Relaxed surfaces of Zn11S12Na2 (P42/nmc)

Miller indices refer to the conventional cell with roughly a = 3.8 Å, c = 66.5 Å. A slab's termination, or an adsorbate's site, needn't be the most stable one. Unless it was free, the lattice is the bulk crystal's, which may come from another functional.

A (001) slab (4 Na, 24 S and 22 Zn atoms), relaxed in r2SCAN+rVV10:
50
Lattice="3.8078 0 0 0 3.8078 0 0 0 79.2798" pbc="T T F"
Na 1.904 0 7.438
S 0 1.904 8.188
Zn 0 0 9.641
S 1.904 0 10.969
Zn 1.904 1.904 12.304
S 0 1.904 13.641
Zn 0 0 14.979
S 1.904 0 16.316
Zn 1.904 1.904 17.654
S 0 1.904 18.991
Zn 0 0 20.329
S 1.904 0 21.666
Zn 1.904 1.904 23.004
S 0 1.904 24.342
Zn 0 0 25.68
S 1.904 0 27.017
Zn 1.904 1.904 28.355
S 0 1.904 29.693
Zn 0 0 31.031
S 1.904 0 32.369
Zn 1.904 1.904 33.708
S 0 1.904 35.043
Zn 0 0 36.374
S 1.904 0 37.808
Na 0 1.904 38.626
Na 1.904 0 40.653
S 0 1.904 41.471
Zn 1.904 1.904 42.906
S 1.904 0 44.237
Zn 0 0 45.572
S 0 1.904 46.911
Zn 1.904 1.904 48.249
S 1.904 0 49.587
Zn 0 0 50.925
S 0 1.904 52.262
Zn 1.904 1.904 53.6
S 1.904 0 54.938
Zn 0 0 56.276
S 0 1.904 57.613
Zn 1.904 1.904 58.951
S 1.904 0 60.289
Zn 0 0 61.626
S 0 1.904 62.964
Zn 1.904 1.904 64.301
S 1.904 0 65.638
Zn 0 0 66.976
S 0 1.904 68.31
Zn 1.904 1.904 69.639
S 1.904 0 71.092
Na 0 1.904 71.842

A (101) slab (12 Na, 72 S and 66 Zn atoms), relaxed in r2SCAN+rVV10 with the first 57 atoms held:
150
Lattice="3.8078 0 0 0 66.5914 0 0 0 26.2247" pbc="T T F"
Na 1.904 15.148 10.967
S 1.904 17.983 11.13
Na 0 50.463 11.083
Zn 0 19.414 11.212
Zn 1.904 52.709 11.212
S 0 54.037 11.288
S 1.904 23.408 11.44
Zn 0 24.743 11.517
Zn 1.904 58.039 11.517
S 0 59.374 11.593
S 1.904 28.747 11.746
Zn 0 30.082 11.823
Zn 1.904 63.378 11.823
S 0 64.712 11.899
Zn 1.904 2.125 12.128
S 1.904 34.086 12.052
Zn 0 35.421 12.128
S 0 3.46 12.205
Zn 1.904 7.464 12.434
S 1.904 39.425 12.358
Zn 0 40.759 12.434
S 0 8.799 12.511
Zn 1.904 12.793 12.739
S 1.904 44.761 12.663
Zn 0 46.089 12.739
S 0 14.224 12.821
Na 1.904 48.335 12.868
Na 0 17.059 12.984
S 1.904 51.169 13.03
S 0 20.633 13.188
Zn 1.904 21.964 13.265
Zn 0 55.26 13.265
S 1.904 56.595 13.341
S 0 25.969 13.494
Zn 1.904 27.304 13.571
Zn 0 60.599 13.571
S 1.904 61.934 13.647
S 0 31.308 13.8
Zn 1.904 32.643 13.876
Zn 0 65.938 13.876
S 1.904 0.681 13.953
S 0 36.647 14.106
Zn 0 4.686 14.182
Zn 1.904 37.981 14.182
S 1.904 6.02 14.259
S 0 41.985 14.411
Zn 0 10.025 14.488
Zn 1.904 43.321 14.488
S 1.904 11.357 14.564
S 0 47.411 14.722
Na 1.904 14.931 14.769
S 1.904 17.765 14.931
Na 0 50.246 14.885
Zn 0 19.196 15.013
Zn 1.904 52.492 15.013
S 0 53.819 15.089
S 1.904 23.191 15.242
S 0 54.191 7.441
S 1.904 23.474 7.598
S 0 59.681 7.673
S 1.904 28.895 7.824
Zn 1.904 53.081 8.022
S 0 65.02 7.977
S 1.904 34.23 8.121
Zn 0 24.488 8.195
Zn 1.904 58.568 8.169
S 0 3.766 8.285
Zn 0 29.924 8.434
S 1.904 39.549 8.419
Zn 1.904 63.909 8.468
S 0 9.114 8.599
Zn 0 35.264 8.733
Zn 1.904 2.657 8.773
S 0 14.433 8.754
S 1.904 44.916 8.762
Na 0 17.708 8.921
Zn 1.904 13.234 9.041
Zn 0 40.579 9.028
Zn 1.904 8.01 9.086
Na 1.904 48.589 9.121
S 0 20.649 9.313
S 1.904 51.266 9.327
Zn 1.904 21.988 9.393
Zn 0 55.408 9.379
Zn 0 45.847 9.539
S 1.904 56.784 9.553
S 0 26.199 9.715
Zn 1.904 27.545 9.696
Zn 0 60.764 9.701
S 1.904 62.131 9.865
S 0 31.548 10.022
Zn 1.904 32.906 10.011
Zn 0 66.104 10.005
S 1.904 0.878 10.171
Zn 0 4.857 10.31
S 0 36.882 10.322
Zn 1.904 38.241 10.328
S 1.904 6.219 10.476
Zn 0 10.237 10.617
S 0 42.207 10.607
S 1.904 11.614 10.714
Zn 1.904 43.551 10.666
S 0 47.65 10.879
Zn 0 24.598 15.378
Zn 1.904 57.763 15.373
S 0 59.14 15.373
S 1.904 28.551 15.539
Zn 0 29.916 15.694
Zn 1.904 63.099 15.685
S 0 64.476 15.68
S 1.904 33.895 15.836
Zn 1.904 1.847 15.992
S 0 3.224 15.987
Zn 0 35.253 16.004
S 1.904 39.236 16.134
Zn 1.904 7.195 16.298
S 0 8.588 16.319
Zn 0 40.598 16.322
S 1.904 44.577 16.428
Zn 1.904 12.548 16.598
Na 1.904 48.233 16.614
Zn 1.904 21.471 16.665
Zn 0 45.965 16.656
S 1.904 50.967 16.716
Zn 0 55.434 16.656
S 0 13.993 16.804
Na 0 16.745 16.836
Zn 1.904 26.774 16.932
Zn 0 60.745 16.963
S 0 20.323 17.197
Zn 1.904 32.113 17.232
S 1.904 56.478 17.285
Zn 0 66.083 17.27
S 0 25.654 17.424
Zn 1.904 37.458 17.534
Zn 0 4.833 17.575
S 1.904 61.793 17.58
S 0 31.007 17.723
Zn 1.904 42.811 17.829
S 1.904 0.539 17.885
Zn 0 10.192 17.913
S 0 36.351 18.026
S 1.904 5.883 18.188
S 0 41.692 18.333
S 0 47.354 18.415
Na 0 50.163 18.383
S 1.904 11.246 18.542
Na 1.904 14.475 18.914
Zn 0 18.624 18.881
S 1.904 17.402 19.066

A (102) slab (12 Na, 72 S and 66 Zn atoms), relaxed in r2SCAN+rVV10 with the first 56 atoms held:
150
Lattice="3.8078 0 0 0 66.9172 0 0 0 26.1024" pbc="T T F"
S 1.904 0.028 10.974
S 1.904 33.487 10.974
Zn 0 34.815 11.126
Zn 1.904 52.128 11.193
S 0 19.99 11.344
S 0 53.449 11.344
Zn 0 4.013 11.431
Zn 1.904 21.316 11.496
S 1.904 5.341 11.583
S 1.904 38.799 11.583
Zn 0 40.128 11.735
Zn 1.904 57.431 11.801
Zn 0 9.326 12.039
S 0 25.301 11.953
S 0 58.76 11.953
Zn 1.904 26.629 12.105
S 1.904 10.651 12.191
S 1.904 44.11 12.191
Zn 0 45.431 12.342
Zn 1.904 62.744 12.409
Na 1.904 14.208 12.598
S 0 30.614 12.561
Na 1.904 47.666 12.598
S 0 64.072 12.561
Zn 1.904 31.942 12.713
S 1.904 17.028 12.921
S 1.904 50.487 12.921
Zn 1.904 1.14 13.018
Zn 0 18.452 13.085
S 0 2.468 13.17
S 0 35.926 13.17
Zn 1.904 37.255 13.322
Zn 0 54.558 13.388
S 1.904 22.428 13.54
S 1.904 55.886 13.54
Zn 1.904 6.452 13.626
Zn 0 23.756 13.692
S 0 7.781 13.779
S 0 41.239 13.779
Zn 1.904 42.568 13.931
Zn 0 59.871 13.996
S 1.904 27.741 14.149
S 1.904 61.199 14.149
Zn 1.904 11.756 14.234
Zn 0 29.069 14.301
S 0 13.18 14.397
S 0 46.639 14.397
Zn 0 65.184 14.605
Na 0 16.001 14.72
Na 0 49.459 14.72
S 1.904 33.053 14.757
S 1.904 66.512 14.757
Zn 0 34.382 14.909
Zn 1.904 51.694 14.976
S 0 19.557 15.128
S 0 53.016 15.128
S 0 20.495 7.241
S 0 53.814 7.512
S 1.904 5.986 7.667
S 1.904 39.083 7.737
S 0 25.695 8.042
Zn 1.904 52.673 8.036
Zn 0 4.895 8.06
Zn 1.904 21.32 8.132
S 0 59.285 8.052
Zn 0 18.476 8.216
S 1.904 11.234 8.261
S 1.904 44.526 8.334
Zn 0 40.029 8.389
Na 1.904 14.503 8.472
Zn 1.904 58.143 8.486
S 1.904 17.244 8.585
S 0 30.976 8.624
S 0 64.618 8.648
Zn 0 10.117 8.704
Zn 1.904 26.69 8.712
Na 1.904 48.128 8.906
Zn 1.904 63.457 9.079
S 0 2.939 9.241
Zn 0 45.389 9.169
S 1.904 50.795 9.248
Zn 1.904 31.996 9.278
S 0 36.217 9.37
Zn 1.904 37.487 9.462
Zn 0 54.923 9.511
Zn 1.904 1.774 9.663
Zn 1.904 6.894 9.822
S 1.904 22.883 9.772
Zn 0 24.234 9.826
S 1.904 56.287 9.768
S 0 8.239 9.983
S 0 41.675 10.002
Zn 1.904 42.986 10.111
Zn 0 60.246 10.142
Zn 1.904 12.22 10.402
S 0 13.658 10.449
S 1.904 28.206 10.402
Zn 0 29.568 10.432
S 1.904 61.614 10.37
S 0 47.123 10.612
Na 0 16.828 10.688
Zn 0 65.52 10.76
Na 0 49.962 11.013
Zn 0 3.465 15.342
S 1.904 4.877 15.295
Zn 1.904 20.938 15.317
S 1.904 38.441 15.356
Zn 0 39.839 15.614
Zn 1.904 56.948 15.637
S 0 24.886 15.738
S 0 58.31 15.709
Zn 0 8.824 15.911
Zn 1.904 26.227 15.95
S 1.904 10.213 16.002
S 1.904 43.713 15.952
Zn 0 45.097 16.234
S 0 30.192 16.343
Na 1.904 47.347 16.328
Zn 1.904 62.274 16.264
S 0 63.613 16.301
Na 1.904 13.848 16.452
Zn 1.904 31.511 16.526
S 1.904 50.077 16.603
Zn 1.904 36.676 16.651
Zn 0 18.016 16.799
Zn 0 54.545 16.783
Zn 1.904 0.814 16.926
Zn 1.904 6.35 17.005
Zn 0 23.013 17.01
S 0 2.102 17.079
S 0 35.506 17.073
S 1.904 16.691 17.193
Zn 1.904 41.899 17.271
S 1.904 21.874 17.438
Zn 0 59.833 17.389
S 1.904 55.544 17.469
Zn 0 28.318 17.628
S 0 7.376 17.684
S 0 40.732 17.717
Zn 1.904 11.488 17.912
Zn 0 65.186 17.964
S 1.904 27.206 18.054
S 0 46.368 18.087
S 1.904 60.827 18.06
Na 0 49.168 18.233
Zn 0 33.549 18.259
S 0 12.631 18.439
S 1.904 66.139 18.63
S 1.904 32.463 18.663
Na 0 15.393 18.939

A (102) slab (12 Na, 72 S and 66 Zn atoms), relaxed in r2SCAN+rVV10 with the first 57 atoms held:
150
Lattice="3.8078 0 0 0 66.9172 0 0 0 26.1692" pbc="T T F"
Zn 0 66.051 11.041
S 1.904 0.461 11.193
Na 0 16.867 11.156
S 1.904 33.92 11.193
Na 0 50.326 11.156
Zn 0 35.248 11.345
Zn 1.904 52.561 11.412
Zn 0 4.446 11.65
S 0 20.424 11.563
S 0 53.882 11.563
Zn 1.904 21.749 11.715
S 1.904 5.774 11.802
S 1.904 39.233 11.802
Zn 0 40.561 11.954
Zn 1.904 57.865 12.02
S 0 25.734 12.172
S 0 59.193 12.172
Zn 0 9.76 12.258
Zn 1.904 27.062 12.324
S 1.904 11.085 12.41
S 1.904 44.543 12.41
Zn 0 45.865 12.561
Zn 1.904 63.177 12.628
Na 1.904 14.641 12.817
S 0 31.047 12.78
Na 1.904 48.1 12.817
S 0 64.506 12.78
Zn 1.904 32.375 12.932
S 1.904 17.462 13.14
S 1.904 50.92 13.14
Zn 1.904 1.573 13.237
Zn 0 18.886 13.304
S 0 2.901 13.389
S 0 36.36 13.389
Zn 1.904 37.688 13.541
Zn 0 54.991 13.607
Zn 1.904 6.886 13.845
S 1.904 22.861 13.759
S 1.904 56.32 13.759
Zn 0 24.189 13.911
S 0 8.214 13.997
S 0 41.673 13.997
Zn 1.904 43.002 14.15
Zn 0 60.304 14.215
S 1.904 28.174 14.368
S 1.904 61.633 14.368
Zn 1.904 12.189 14.453
Zn 0 29.502 14.52
S 0 13.613 14.616
S 0 47.072 14.616
Zn 0 65.617 14.824
Na 0 16.434 14.939
Na 0 49.893 14.939
S 1.904 0.028 14.976
S 1.904 33.487 14.976
Zn 0 34.815 15.128
Zn 1.904 52.128 15.195
S 1.904 34.29 7.316
S 0 20.799 7.657
S 0 54.248 7.731
S 1.904 6.416 7.885
S 1.904 39.589 7.882
Zn 0 35.233 7.979
Zn 0 5.327 8.276
S 0 26.151 8.273
Zn 1.904 53.108 8.25
S 0 59.721 8.275
Zn 1.904 21.741 8.373
S 1.904 11.642 8.469
Zn 0 40.566 8.545
S 1.904 44.932 8.529
Na 1.904 15.118 8.748
Zn 1.904 58.582 8.709
Zn 0 10.531 8.912
S 0 31.416 8.875
S 0 65.102 8.927
Zn 1.904 27.156 8.95
Zn 1.904 32.69 9.022
Na 1.904 48.557 9.09
Zn 0 19.103 9.2
S 1.904 17.765 9.285
Zn 1.904 63.94 9.339
Zn 0 45.806 9.362
S 0 3.369 9.459
S 1.904 51.222 9.452
S 0 36.817 9.64
Zn 1.904 38.138 9.692
Zn 0 55.359 9.733
Zn 1.904 2.21 9.878
Zn 1.904 7.325 10.041
S 1.904 23.327 10.012
Zn 0 24.675 10.026
S 1.904 56.72 9.986
S 0 8.662 10.207
S 0 42.114 10.216
Zn 1.904 43.44 10.342
Zn 0 60.69 10.363
Zn 1.904 12.633 10.595
Zn 0 30.033 10.602
S 1.904 62.059 10.585
S 0 14.057 10.672
S 1.904 28.645 10.659
S 0 47.533 10.803
S 0 53.468 15.326
S 0 19.939 15.425
S 1.904 5.311 15.514
Zn 1.904 21.342 15.539
Zn 0 3.9 15.563
S 1.904 38.816 15.579
Zn 0 40.174 15.823
Zn 1.904 57.383 15.855
S 0 58.744 15.929
S 0 25.303 15.963
Zn 0 9.254 16.127
Zn 1.904 26.627 16.129
S 1.904 10.641 16.216
S 1.904 44.149 16.163
Zn 1.904 31.731 16.286
Zn 0 45.515 16.456
Na 1.904 47.78 16.542
Zn 1.904 62.71 16.482
S 0 64.048 16.524
Na 1.904 14.257 16.683
S 0 30.585 16.715
Zn 1.904 36.933 16.828
S 1.904 50.515 16.822
Zn 0 54.984 16.996
Zn 1.904 1.249 17.145
Zn 0 18.385 17.093
Zn 1.904 6.785 17.225
Zn 0 23.425 17.236
S 0 35.777 17.24
S 0 2.537 17.299
S 1.904 17.062 17.457
Zn 1.904 42.301 17.457
Zn 0 60.268 17.608
S 1.904 22.3 17.663
S 1.904 55.977 17.688
S 0 7.81 17.905
Zn 0 28.623 17.894
S 0 41.158 17.896
Zn 1.904 11.892 18.139
Zn 0 65.621 18.185
S 1.904 27.542 18.291
S 0 46.804 18.3
S 1.904 61.262 18.279
Na 0 49.601 18.45
S 0 13.023 18.677
S 1.904 66.576 18.85
Na 0 15.77 19.208

A (101) slab (12 Na, 72 S and 66 Zn atoms), relaxed in r2SCAN+rVV10 with the first 56 atoms held:
150
Lattice="3.8078 0 0 0 66.5914 0 0 0 26.072" pbc="T T F"
Zn 0 19.631 10.983
Zn 1.904 52.927 10.983
S 0 54.255 11.059
S 1.904 23.626 11.212
Zn 0 24.961 11.288
Zn 1.904 58.257 11.288
S 0 59.591 11.364
S 1.904 28.965 11.517
Zn 0 30.3 11.594
Zn 1.904 63.595 11.594
S 0 64.93 11.67
S 1.904 34.304 11.823
Zn 1.904 2.343 11.9
Zn 0 35.638 11.9
S 0 3.677 11.976
S 1.904 39.643 12.129
Zn 1.904 7.682 12.205
Zn 0 40.977 12.205
S 0 9.016 12.282
S 1.904 44.979 12.435
Zn 1.904 13.011 12.511
Zn 0 46.307 12.511
S 0 14.442 12.593
Na 1.904 48.553 12.639
Na 0 17.277 12.755
S 1.904 51.387 12.802
S 0 20.85 12.96
Zn 1.904 22.182 13.036
Zn 0 55.478 13.036
S 1.904 56.813 13.112
S 0 26.187 13.265
Zn 1.904 27.522 13.342
Zn 0 60.817 13.342
S 1.904 62.152 13.418
S 0 31.526 13.571
Zn 1.904 32.86 13.647
Zn 0 66.156 13.647
S 1.904 0.899 13.724
S 0 36.864 13.877
Zn 0 4.903 13.953
S 1.904 6.238 14.03
Zn 1.904 38.199 13.953
S 0 42.203 14.183
Zn 0 10.243 14.259
S 1.904 11.574 14.335
Zn 1.904 43.539 14.259
Na 1.904 15.148 14.54
S 0 47.629 14.493
S 1.904 17.983 14.702
Na 0 50.463 14.656
Zn 0 19.414 14.784
Zn 1.904 52.709 14.784
S 0 54.037 14.86
S 1.904 23.408 15.013
Zn 0 24.743 15.09
Zn 1.904 58.039 15.09
S 1.904 23.696 7.364
S 0 60.007 7.413
S 1.904 29.112 7.595
S 0 65.249 7.745
S 1.904 34.449 7.893
Zn 1.904 58.939 7.872
Zn 0 24.711 7.961
S 0 3.984 8.055
Zn 0 30.142 8.205
S 1.904 39.773 8.192
Zn 1.904 64.158 8.231
S 0 9.322 8.365
Zn 1.904 2.885 8.543
S 0 14.625 8.506
Zn 0 35.483 8.505
S 1.904 45.148 8.54
Na 0 17.997 8.624
Zn 1.904 13.438 8.827
Zn 0 40.804 8.803
Zn 1.904 8.227 8.854
Na 1.904 48.976 8.955
S 0 20.88 9.089
S 1.904 51.626 9.132
Zn 1.904 22.219 9.166
S 1.904 57.061 9.167
Zn 0 46.097 9.306
S 0 26.417 9.484
Zn 1.904 27.763 9.469
Zn 0 61.031 9.513
Zn 0 55.91 9.64
S 1.904 62.364 9.624
S 0 31.766 9.792
Zn 1.904 33.123 9.783
Zn 0 66.338 9.788
S 1.904 1.097 9.937
Zn 0 5.083 10.083
S 0 37.102 10.093
Zn 1.904 38.46 10.096
S 1.904 6.433 10.246
Zn 0 10.454 10.384
S 0 42.429 10.384
Zn 1.904 43.777 10.425
S 1.904 11.816 10.49
Na 1.904 15.47 10.652
S 0 47.876 10.675
S 1.904 18.15 10.795
Na 0 50.746 10.868
S 0 59.393 15.108
S 1.904 28.761 15.313
S 0 64.684 15.443
Zn 0 30.124 15.464
Zn 1.904 63.311 15.478
S 1.904 34.113 15.607
Zn 1.904 2.068 15.77
S 0 3.436 15.757
Zn 0 35.468 15.775
S 1.904 39.453 15.906
Zn 1.904 7.419 16.072
S 0 8.801 16.09
Zn 0 40.812 16.089
S 1.904 44.786 16.206
Zn 1.904 12.772 16.372
Zn 1.904 21.671 16.431
Zn 0 46.153 16.443
Na 1.904 48.344 16.417
S 0 14.209 16.577
Na 0 16.981 16.632
S 1.904 51.159 16.575
Zn 1.904 26.95 16.671
Zn 0 60.949 16.746
Zn 0 55.477 16.87
S 1.904 56.756 16.938
S 0 20.53 16.965
Zn 1.904 32.327 17
Zn 0 66.291 17.039
S 0 25.829 17.142
Zn 0 5.05 17.345
Zn 1.904 37.673 17.306
S 1.904 62.001 17.359
S 0 31.224 17.491
Zn 1.904 43.016 17.608
S 1.904 0.743 17.651
Zn 0 10.411 17.683
S 0 36.568 17.798
Zn 1.904 53.023 17.887
S 1.904 6.093 17.957
S 0 41.902 18.107
S 0 47.552 18.193
S 1.904 11.457 18.311
Na 0 50.234 18.357
Na 1.904 14.708 18.692
Zn 0 18.853 18.713
S 0 53.911 18.662
S 1.904 17.604 18.836

A (102) slab (12 Na, 72 S and 66 Zn atoms), relaxed in r2SCAN+rVV10 with the first 53 atoms held:
150
Lattice="3.8078 0 0 0 66.9172 0 0 0 25.9612" pbc="T T F"
S 0 14.48 10.985
S 0 47.939 10.985
Zn 0 66.484 11.193
S 1.904 0.895 11.345
Na 0 17.301 11.308
S 1.904 34.353 11.345
Na 0 50.759 11.308
Zn 0 35.682 11.497
Zn 1.904 52.994 11.564
S 0 20.857 11.716
S 0 54.316 11.716
Zn 0 4.879 11.802
Zn 1.904 22.182 11.867
S 1.904 6.208 11.954
S 1.904 39.666 11.954
Zn 0 40.994 12.106
Zn 1.904 58.298 12.172
S 0 26.168 12.324
S 0 59.626 12.324
Zn 0 10.193 12.41
Zn 1.904 27.496 12.476
S 1.904 11.518 12.562
S 1.904 44.977 12.562
Zn 0 46.298 12.713
Zn 1.904 63.611 12.78
S 0 31.48 12.932
S 0 64.939 12.932
Na 1.904 15.075 12.97
Na 1.904 48.533 12.97
Zn 1.904 32.809 13.085
S 1.904 17.895 13.293
S 1.904 51.354 13.293
Zn 1.904 2.006 13.389
S 0 3.335 13.541
Zn 0 19.319 13.456
S 0 36.793 13.541
Zn 1.904 38.121 13.693
Zn 0 55.424 13.759
S 1.904 23.294 13.911
S 1.904 56.753 13.911
Zn 1.904 7.319 13.997
S 0 8.647 14.15
Zn 0 24.623 14.063
S 0 42.106 14.15
Zn 1.904 43.435 14.302
Zn 0 60.738 14.368
S 1.904 28.607 14.52
S 1.904 62.066 14.52
Zn 1.904 12.623 14.605
Zn 0 29.936 14.672
S 0 14.047 14.768
S 0 47.505 14.768
Zn 0 66.051 14.976
Na 0 18.441 7.079
S 1.904 1.495 7.433
S 1.904 34.72 7.467
Na 0 51.634 7.51
Zn 0 0.419 7.839
S 0 21.241 7.788
S 0 54.735 7.886
S 1.904 40.005 8.027
S 1.904 6.748 8.056
Zn 0 35.666 8.134
S 0 26.58 8.417
S 0 60.175 8.382
Zn 0 5.64 8.481
Zn 1.904 22.244 8.472
Zn 1.904 53.748 8.595
S 1.904 12.138 8.668
Zn 0 40.983 8.69
S 1.904 45.368 8.686
Zn 1.904 59.049 8.812
Na 1.904 15.267 8.918
S 0 31.848 9.021
S 0 65.368 9.014
Zn 0 10.998 9.107
Zn 1.904 27.603 9.099
Zn 1.904 33.131 9.184
Na 1.904 48.62 9.192
S 1.904 18.336 9.29
Zn 1.904 64.218 9.447
S 1.904 51.655 9.459
Zn 1.904 2.445 9.581
Zn 0 19.751 9.639
Zn 0 46.177 9.566
S 0 3.756 9.756
S 0 37.247 9.794
Zn 1.904 38.572 9.858
Zn 0 55.861 9.979
S 1.904 23.755 10.147
S 1.904 57.186 10.093
Zn 1.904 7.742 10.159
Zn 0 25.14 10.193
S 0 9.094 10.341
S 0 42.538 10.351
Zn 1.904 43.854 10.527
Zn 0 61.064 10.524
S 1.904 62.438 10.729
Zn 1.904 13.047 10.837
S 1.904 29.077 10.808
Zn 0 30.482 10.759
S 1.904 0.472 15.056
S 1.904 34 15.122
Na 0 16.615 15.41
Zn 0 35.394 15.376
Na 0 50.09 15.443
Zn 1.904 52.511 15.397
S 0 53.881 15.42
S 0 20.488 15.496
Zn 0 4.385 15.675
S 1.904 5.736 15.7
Zn 1.904 21.805 15.721
S 1.904 39.273 15.719
Zn 0 40.646 15.997
S 0 25.744 16.104
Zn 1.904 57.833 16.065
S 0 59.171 16.067
Zn 0 9.728 16.29
S 1.904 11.061 16.332
Zn 1.904 27.068 16.289
S 1.904 44.605 16.261
Zn 1.904 32.231 16.41
Zn 0 46.027 16.552
Zn 1.904 63.383 16.667
S 0 64.658 16.732
Zn 1.904 1.933 16.79
S 0 31.059 16.832
Zn 1.904 37.456 17.042
Zn 0 18.928 17.149
S 1.904 51.102 17.116
Zn 0 55.356 17.138
Zn 1.904 7.261 17.391
Zn 0 23.881 17.406
S 0 2.938 17.457
S 0 36.296 17.48
S 1.904 17.809 17.579
Zn 1.904 42.805 17.602
Zn 0 60.803 17.692
S 1.904 22.769 17.835
S 1.904 56.356 17.817
Zn 1.904 12.63 17.976
Zn 0 29.104 18.023
S 0 41.637 18.049
S 0 8.243 18.059
S 1.904 61.761 18.345
S 1.904 28.016 18.425
Na 1.904 48.722 18.377
S 0 46.81 18.635
S 0 13.512 18.823
Na 1.904 15.459 18.983
